Relaxed crystal structures

W9C (P4/mnc), relaxed in r2SCAN:
{"group": "P4/mnc", "cell": {"a": 8.287, "c": 4.388}, "sites": [["W", "2a", 0, 0, 0], ["W", "8h", 0.0371, 0.3373, 0], ["W", "8h", 0.2911, 0.6332, 0], ["C", "2b", 0, 0, 0.5]]}

W9C (I4/mmm), relaxed in r2SCAN:
{"group": "I4/mmm", "cell": {"a": 3.15, "c": 30.166}, "sites": [["W", "2a", 0, 0, 0], ["W", "4e", 0, 0, 0.4324], ["W", "4e", 0, 0, 0.1176], ["W", "4e", 0, 0, 0.3287], ["W", "4e", 0, 0, 0.2235], ["C", "2b", 0, 0, 0.5]]}

W9C (Amm2), relaxed in r2SCAN:
{"group": "Amm2", "cell": {"a": 20.745, "b": 3.128, "c": 4.585}, "sites": [["C", "2a", 0, 0, 0.366], ["W", "4c", 0.0683, 0, 0.0189], ["W", "4c", 0.1775, 0, 0.5038], ["W", "4c", 0.2848, 0, -0.0009], ["W", "4c", 0.3924, 0, 0.4977], ["W", "2b", 0.5, 0, -0.0026]]}

W9C (Amm2), relaxed in r2SCAN:
{"group": "Amm2", "cell": {"a": 165.47, "b": 3.127, "c": 4.592}, "sites": [["C", "4c", 0.0086, 0, 0.3665], ["C", "4c", 0.0257, 0, 0.3665], ["C", "4c", 0.0429, 0, 0.366], ["C", "4c", 0.0601, 0, 0.3672], ["W", "2a", 0, 0, 0.0214], ["W", "4c", 0.0172, 0, 0.0213], ["W", "4c", 0.0343, 0, 0.0211], ["W", "4c", 0.0515, 0, 0.0214], ["W", "4c", 0.0686, 0, 0.0214], ["W", "4c", 0.0823, 0, 0.506], ["W", "4c", 0.0958, 0, 0.0003], ["W", "4c", 0.1092, 0, 0.4987], ["W", "4c", 0.1227, 0, -0.0019], ["W", "4c", 0.1362, 0, 0.4979], ["W", "4c", 0.1497, 0, -0.0023], ["W", "4c", 0.1631, 0, 0.4975], ["W", "4c", 0.1766, 0, -0.0027], ["W", "4c", 0.1901, 0, 0.4971], ["W", "4c", 0.2036, 0, -0.003], ["W", "4c", 0.217, 0, 0.4968], ["W", "4c", 0.2305, 0, -0.0034], ["W", "4c", 0.244, 0, 0.4963], ["W", "4c", 0.2575, 0, -0.0039], ["W", "4c", 0.2709, 0, 0.4959], ["W", "4c", 0.2844, 0, -0.0043], ["W", "4c", 0.2979, 0, 0.4955], ["W", "4c", 0.3114, 0, -0.0047], ["W", "4c", 0.3248, 0, 0.4951], ["W", "4c", 0.3383, 0, -0.005], ["W", "4c", 0.3518, 0, 0.4948], ["W", "4c", 0.3653, 0, -0.0053], ["W", "4c", 0.3787, 0, 0.4946], ["W", "4c", 0.3922, 0, -0.0056], ["W", "4c", 0.4057, 0, 0.4943], ["W", "4c", 0.4192, 0, -0.0058], ["W", "4c", 0.4326, 0, 0.4942], ["W", "4c", 0.4461, 0, -0.0059], ["W", "4c", 0.4596, 0, 0.494], ["W", "4c", 0.4731, 0, -0.006], ["W", "4c", 0.4865, 0, 0.494], ["W", "2b", 0.5, 0, -0.006]]}

W9C (Pmn21), relaxed in r2SCAN:
{"group": "Pmn2_1", "cell": {"a": 3.133, "b": 83.982, "c": 4.534}, "sites": [["C", "2a", 0, 0.0157, -0.001], ["C", "2a", 0, 0.0786, 0], ["C", "2a", 0, -0.0472, -0.0016], ["C", "2a", 0, -0.1101, -0.0143], ["W", "2a", 0, -0.0058, 0.24], ["W", "2a", 0, 0.0373, 0.7575], ["W", "2a", 0, -0.0256, 0.7579], ["W", "2a", 0, 0.0573, 0.2404], ["W", "2a", 0, -0.0688, 0.2372], ["W", "2a", 0, 0.0999, 0.7518], ["W", "2a", 0, -0.0887, 0.7581], ["W", "2a", 0, 0.1252, 0.2955], ["W", "2a", 0, -0.1278, 0.3136], ["W", "2a", 0, 0.1534, 0.8085], ["W", "2a", 0, -0.1532, 0.8103], ["W", "2a", 0, 0.1799, 0.3099], ["W", "2a", 0, -0.1801, 0.3107], ["W", "2a", 0, 0.2067, 0.8104], ["W", "2a", 0, -0.2066, 0.8105], ["W", "2a", 0, 0.2333, 0.3103], ["W", "2a", 0, -0.2333, 0.3105], ["W", "2a", 0, 0.26, 0.8103], ["W", "2a", 0, -0.26, 0.8103], ["W", "2a", 0, 0.2867, 0.3102], ["W", "2a", 0, -0.2867, 0.3102], ["W", "2a", 0, 0.3133, 0.8101], ["W", "2a", 0, -0.3133, 0.8101], ["W", "2a", 0, 0.34, 0.31], ["W", "2a", 0, -0.34, 0.31], ["W", "2a", 0, 0.3667, 0.8099], ["W", "2a", 0, -0.3667, 0.8099], ["W", "2a", 0, 0.3933, 0.3098], ["W", "2a", 0, -0.3933, 0.3098], ["W", "2a", 0, 0.42, 0.8097], ["W", "2a", 0, -0.42, 0.8097], ["W", "2a", 0, 0.4467, 0.3097], ["W", "2a", 0, -0.4467, 0.3096], ["W", "2a", 0, 0.4733, 0.8097], ["W", "2a", 0, -0.4733, 0.8097], ["W", "2a", 0, 0.5, 0.3097]]}

W9C (P1), relaxed in r2SCAN:
{"group": "P1", "cell": {"a": 2.776, "b": 5.473, "c": 82.699, "alpha": 89.97, "beta": 90.73, "gamma": 71.43}, "sites": [["C", "1a", 0.39, 0.229, 0.0181], ["C", "1a", 0.3274, 0.3752, 0.0523], ["C", "1a", 0.2667, 0.5207, 0.0861], ["C", "1a", 0.2312, 0.6746, 0.1196], ["C", "1a", 0.6553, 0.7031, 0.0107], ["C", "1a", 0.6019, 0.8401, 0.0441], ["C", "1a", 0.5406, 0.9845, 0.0778], ["C", "1a", 0.4731, 0.1274, 0.1121], ["W", "1a", 0.0069, 0.0049, 0.0036], ["W", "1a", 0.2701, 0.481, 0.997], ["W", "1a", 0.9402, 0.149, 0.038], ["W", "1a", 0.2155, 0.6152, 0.0301], ["W", "1a", 0.8789, 0.2939, 0.0719], ["W", "1a", 0.1538, 0.7589, 0.0637], ["W", "1a", 0.8229, 0.4384, 0.1056], ["W", "1a", 0.0903, 0.9049, 0.0975], ["W", "1a", 0.833, 0.5676, 0.1381], ["W", "1a", 0.9903, 0.0481, 0.1323], ["W", "1a", 0.3894, 0.296, 0.1628], ["W", "1a", 0.3806, 0.8079, 0.1634], ["W", "1a", 0.8917, 0.0513, 0.1901], ["W", "1a", 0.8926, 0.5495, 0.19], ["W", "1a", 0.4034, 0.2984, 0.2169], ["W", "1a", 0.4021, 0.7981, 0.2169], ["W", "1a", 0.9132, 0.0465, 0.2439], ["W", "1a", 0.9132, 0.5465, 0.2439], ["W", "1a", 0.4242, 0.2944, 0.2708], ["W", "1a", 0.4249, 0.7946, 0.2708], ["W", "1a", 0.9361, 0.0425, 0.2978], ["W", "1a", 0.936, 0.5424, 0.2978], ["W", "1a", 0.4477, 0.2903, 0.3247], ["W", "1a", 0.4474, 0.7903, 0.3247], ["W", "1a", 0.959, 0.0381, 0.3517], ["W", "1a", 0.9592, 0.5382, 0.3517], ["W", "1a", 0.4705, 0.286, 0.3786], ["W", "1a", 0.4707, 0.7861, 0.3786], ["W", "1a", 0.9822, 0.034, 0.4056], ["W", "1a", 0.9822, 0.534, 0.4056], ["W", "1a", 0.4938, 0.282, 0.4325], ["W", "1a", 0.4937, 0.7819, 0.4325], ["W", "1a", 1.0053, 0.0299, 0.4595], ["W", "1a", 1.0053, 0.5299, 0.4595], ["W", "1a", 0.5168, 0.2778, 0.4864], ["W", "1a", 0.5169, 0.7778, 0.4864], ["W", "1a", 1.0284, 0.0257, 0.5134], ["W", "1a", 1.0284, 0.5257, 0.5134], ["W", "1a", 0.5399, 0.2737, 0.5403], ["W", "1a", 0.5399, 0.7736, 0.5403], ["W", "1a", 0.0514, 0.0216, 0.5673], ["W", "1a", 0.0515, 0.5216, 0.5673], ["W", "1a", 0.563, 0.2695, 0.5942], ["W", "1a", 0.563, 0.7695, 0.5942], ["W", "1a", 0.0745, 0.0175, 0.6212], ["W", "1a", 0.0745, 0.5175, 0.6212], ["W", "1a", 0.586, 0.2654, 0.6481], ["W", "1a", 0.586, 0.7654, 0.6481], ["W", "1a", 0.0976, 0.0133, 0.6751], ["W", "1a", 0.0976, 0.5133, 0.6751], ["W", "1a", 0.6092, 0.2613, 0.702], ["W", "1a", 0.6091, 0.7612, 0.702], ["W", "1a", 0.1207, 0.0092, 0.729], ["W", "1a", 0.1206, 0.5091, 0.729], ["W", "1a", 0.6322, 0.257, 0.7559], ["W", "1a", 0.6323, 0.7571, 0.7559], ["W", "1a", 0.1438, 0.005, 0.7829], ["W", "1a", 0.1438, 0.505, 0.7828], ["W", "1a", 0.6555, 0.2528, 0.8098], ["W", "1a", 0.6553, 0.7528, 0.8098], ["W", "1a", 0.1667, 1.0007, 0.8367], ["W", "1a", 0.1666, 0.5008, 0.8368], ["W", "1a", 0.6779, 0.2484, 0.8637], ["W", "1a", 0.6786, 0.7485, 0.8637], ["W", "1a", 0.189, 0.9964, 0.8906], ["W", "1a", 0.1895, 0.4965, 0.8906], ["W", "1a", 0.703, 0.2441, 0.9176], ["W", "1a", 0.7012, 0.7436, 0.9176], ["W", "1a", 0.214, 0.9921, 0.9444], ["W", "1a", 0.2133, 0.492, 0.9446], ["W", "1a", 0.7395, 0.2309, 0.9713], ["W", "1a", 0.7226, 0.7437, 0.9715]]}

W9C (P1), relaxed in r2SCAN:
{"group": "P1", "cell": {"a": 2.778, "b": 7.748, "c": 55.357, "alpha": 89.53, "beta": 88.86, "gamma": 89.94}, "sites": [["C", "1a", 0.487, 0.14, 0.0312], ["C", "1a", 0.4523, 0.2057, 0.0831], ["C", "1a", 0.9882, 0.4646, 0.0247], ["C", "1a", 0.9699, 0.5289, 0.0759], ["C", "1a", 0.9862, 0.599, 0.1266], ["C", "1a", 0.4794, 0.7921, 0.017], ["C", "1a", 0.4681, 0.852, 0.0674], ["C", "1a", 0.4449, 0.9175, 0.1187], ["W", "1a", -0.0021, -0.0004, 0.0081], ["W", "1a", 0.5118, 0.329, 0.0012], ["W", "1a", 0.9723, 0.6499, 0.9957], ["W", "1a", 0.9686, 0.0657, 0.0602], ["W", "1a", 0.4757, 0.3887, 0.0526], ["W", "1a", 0.9753, 0.7128, 0.0452], ["W", "1a", 0.9355, 0.1239, 0.1107], ["W", "1a", 0.4672, 0.4526, 0.1042], ["W", "1a", 0.9605, 0.7749, 0.096], ["W", "1a", 0.2664, 0.2059, 0.1537], ["W", "1a", 0.5149, 0.5313, 0.1548], ["W", "1a", 0.9259, 0.8608, 0.1486], ["W", "1a", 0.55, 0.0271, 0.1922], ["W", "1a", 0.8786, 0.3623, 0.1943], ["W", "1a", 0.2046, 0.6981, 0.1933], ["W", "1a", 0.1918, 0.192, 0.2335], ["W", "1a", 0.5266, 0.5275, 0.2337], ["W", "1a", 0.8585, 0.8612, 0.2333], ["W", "1a", 0.5091, 0.0241, 0.2738], ["W", "1a", 0.8417, 0.3573, 0.2738], ["W", "1a", 0.1748, 0.6913, 0.2739], ["W", "1a", 0.1582, 0.1888, 0.3142], ["W", "1a", 0.4919, 0.5221, 0.3141], ["W", "1a", 0.8256, 0.8555, 0.3141], ["W", "1a", 0.4757, 0.0197, 0.3545], ["W", "1a", 0.8095, 0.3531, 0.3544], ["W", "1a", 0.1433, 0.6864, 0.3544], ["W", "1a", 0.127, 0.1842, 0.3947], ["W", "1a", 0.46, 0.5175, 0.3947], ["W", "1a", 0.7933, 0.8508, 0.3948], ["W", "1a", 0.4444, 0.0151, 0.435], ["W", "1a", 0.7775, 0.3484, 0.435], ["W", "1a", 0.1108, 0.6818, 0.435], ["W", "1a", 0.0947, 0.1795, 0.4753], ["W", "1a", 0.4283, 0.5128, 0.4753], ["W", "1a", 0.7614, 0.8461, 0.4753], ["W", "1a", 0.4121, 0.0104, 0.5156], ["W", "1a", 0.7455, 0.3438, 0.5156], ["W", "1a", 0.0788, 0.6771, 0.5156], ["W", "1a", 0.0628, 0.1748, 0.5559], ["W", "1a", 0.3959, 0.5081, 0.5559], ["W", "1a", 0.7294, 0.8415, 0.5559], ["W", "1a", 0.38, 0.0057, 0.5963], ["W", "1a", 0.7134, 0.3391, 0.5963], ["W", "1a", 0.0466, 0.6724, 0.5962], ["W", "1a", 1.0306, 0.1701, 0.6366], ["W", "1a", 0.364, 0.5034, 0.6366], ["W", "1a", 0.6972, 0.8367, 0.6366], ["W", "1a", 0.348, 0.001, 0.6769], ["W", "1a", 0.6813, 0.3344, 0.6769], ["W", "1a", 1.0145, 0.6677, 0.6769], ["W", "1a", 0.9985, 0.1653, 0.7172], ["W", "1a", 0.332, 0.4987, 0.7172], ["W", "1a", 0.6654, 0.832, 0.7172], ["W", "1a", 0.3159, 0.9962, 0.7575], ["W", "1a", 0.6493, 0.3296, 0.7574], ["W", "1a", 0.9825, 0.6629, 0.7575], ["W", "1a", 0.9665, 0.1605, 0.7977], ["W", "1a", 0.2995, 0.4938, 0.7978], ["W", "1a", 0.6332, 0.8272, 0.7978], ["W", "1a", 0.2832, 0.9915, 0.838], ["W", "1a", 0.6163, 0.3247, 0.8381], ["W", "1a", 0.9502, 0.6582, 0.8381], ["W", "1a", 0.9342, 0.1554, 0.8784], ["W", "1a", 0.2681, 0.4886, 0.8784], ["W", "1a", 0.6007, 0.8228, 0.8784], ["W", "1a", 0.2509, 0.9885, 0.9189], ["W", "1a", 0.5866, 0.318, 0.9187], ["W", "1a", 0.92, 0.6547, 0.9184], ["W", "1a", 0.8884, 0.1502, 0.9607], ["W", "1a", 0.2525, 0.4807, 0.9577], ["W", "1a", 0.576, 0.8243, 0.9585]]}

W9C (Pmmn), relaxed in r2SCAN:
{"group": "Pmmn", "origin": 2, "cell": {"a": 4.436, "b": 24.047, "c": 2.801}, "sites": [["W", "2a", 0.25, 0.25, 0.1072], ["W", "4e", 0.25, 0.0269, 0.6696], ["W", "4e", 0.25, 0.1347, 0.3312], ["W", "4e", 0.25, 0.5798, 0.9996], ["W", "4e", 0.25, 0.6864, 0.3529], ["C", "2b", 0.25, 0.75, 0.8518]]}

W9C (C2/m), relaxed in r2SCAN:
{"group": "C2/m", "cell": {"a": 9.528, "b": 4.436, "c": 28.065, "beta": 92.06}, "sites": [["W", "4i", 0.0121, 0, 0.3532], ["W", "4i", 0.0528, 0, 0.0549], ["W", "4i", 0.0639, 0, 0.8338], ["W", "4i", 0.0877, 0, 0.5401], ["W", "4i", 0.1111, 0, 0.2462], ["W", "4i", 0.1635, 0, 0.7271], ["W", "4i", 0.1871, 0, 0.4333], ["W", "4i", 0.2104, 0, 0.1393], ["W", "4i", 0.239, 0, 0.9165], ["W", "4i", 0.2628, 0, 0.6201], ["W", "4i", 0.287, 0, 0.3264], ["W", "4i", 0.3376, 0, 0.8073], ["W", "4i", 0.3457, 0, 0.0254], ["W", "4i", 0.3626, 0, 0.5133], ["W", "4i", 0.3859, 0, 0.2198], ["W", "4i", 0.4382, 0, 0.7005], ["W", "4i", 0.4622, 0, 0.4065], ["W", "4i", 0.4819, 0, 0.1149], ["C", "4i", 0.145, 0, 0.9844], ["C", "4i", 0.4337, 0, 0.9544]]}

W9C (C2/m), relaxed in r2SCAN:
{"group": "C2/m", "cell": {"a": 9.547, "b": 4.439, "c": 55.984, "beta": 92}, "sites": [["W", "4i", 0.3537, 0, 0.0075], ["W", "4i", 0.054, 0, 0.023], ["W", "4i", 0.7469, 0, 0.0484], ["W", "4i", 0.4552, 0, 0.0627], ["W", "4i", 0.1634, 0, 0.0773], ["W", "4i", 0.8838, 0, 0.0931], ["W", "4i", 0.6122, 0, 0.1053], ["W", "4i", 0.3376, 0, 0.1187], ["W", "4i", 0.064, 0, 0.1321], ["W", "4i", 0.7873, 0, 0.1456], ["W", "4i", 0.5123, 0, 0.1589], ["W", "4i", 0.2378, 0, 0.1722], ["W", "4i", 0.9629, 0, 0.1855], ["W", "4i", 0.688, 0, 0.199], ["W", "4i", 0.413, 0, 0.2124], ["W", "4i", 0.1379, 0, 0.2258], ["W", "4i", 0.863, 0, 0.2391], ["W", "4i", 0.5879, 0, 0.2525], ["W", "4i", 0.3129, 0, 0.2659], ["W", "4i", 0.0379, 0, 0.2793], ["W", "4i", 0.7629, 0, 0.2926], ["W", "4i", 0.4879, 0, 0.306], ["W", "4i", 0.2129, 0, 0.3194], ["W", "4i", 0.9378, 0, 0.3328], ["W", "4i", 0.6628, 0, 0.3461], ["W", "4i", 0.3878, 0, 0.3595], ["W", "4i", 0.1128, 0, 0.3729], ["W", "4i", 0.8377, 0, 0.3863], ["W", "4i", 0.5627, 0, 0.3997], ["W", "4i", 0.2877, 0, 0.413], ["W", "4i", 0.0127, 0, 0.4264], ["W", "4i", 0.7376, 0, 0.4398], ["W", "4i", 0.4626, 0, 0.4532], ["W", "4i", 0.1876, 0, 0.4666], ["W", "4i", 0.9125, 0, 0.4799], ["W", "4i", 0.6375, 0, 0.4933], ["C", "4i", 0.8403, 0, 0.0122], ["C", "4i", 0.5527, 0, 0.0279], ["C", "4i", 0.2577, 0, 0.0432], ["C", "4i", 0.9676, 0, 0.0588]]}

W9C (C2/m), relaxed in r2SCAN:
{"group": "C2/m", "cell": {"a": 9.535, "b": 4.431, "c": 21.87, "beta": 105.08}, "sites": [["W", "2a", 0, 0, 0], ["W", "4i", 0.7235, 0, 0.053], ["W", "4i", 0.4481, 0, 0.088], ["W", "4i", 0.1877, 0, 0.1298], ["W", "4i", 0.9359, 0, 0.163], ["W", "4i", 0.6807, 0, 0.1988], ["W", "4i", 0.425, 0, 0.2334], ["W", "4i", 0.1672, 0, 0.2697], ["W", "4i", 0.9105, 0, 0.3045], ["W", "4i", 0.6544, 0, 0.3404], ["W", "4i", 0.3979, 0, 0.3754], ["W", "4i", 0.1415, 0, 0.4114], ["W", "4i", 0.8849, 0, 0.4467], ["W", "4i", 0.6283, 0, 0.4825], ["C", "2b", 0, 0.5, 0], ["C", "4i", 0.23, 0, 0.039]]}
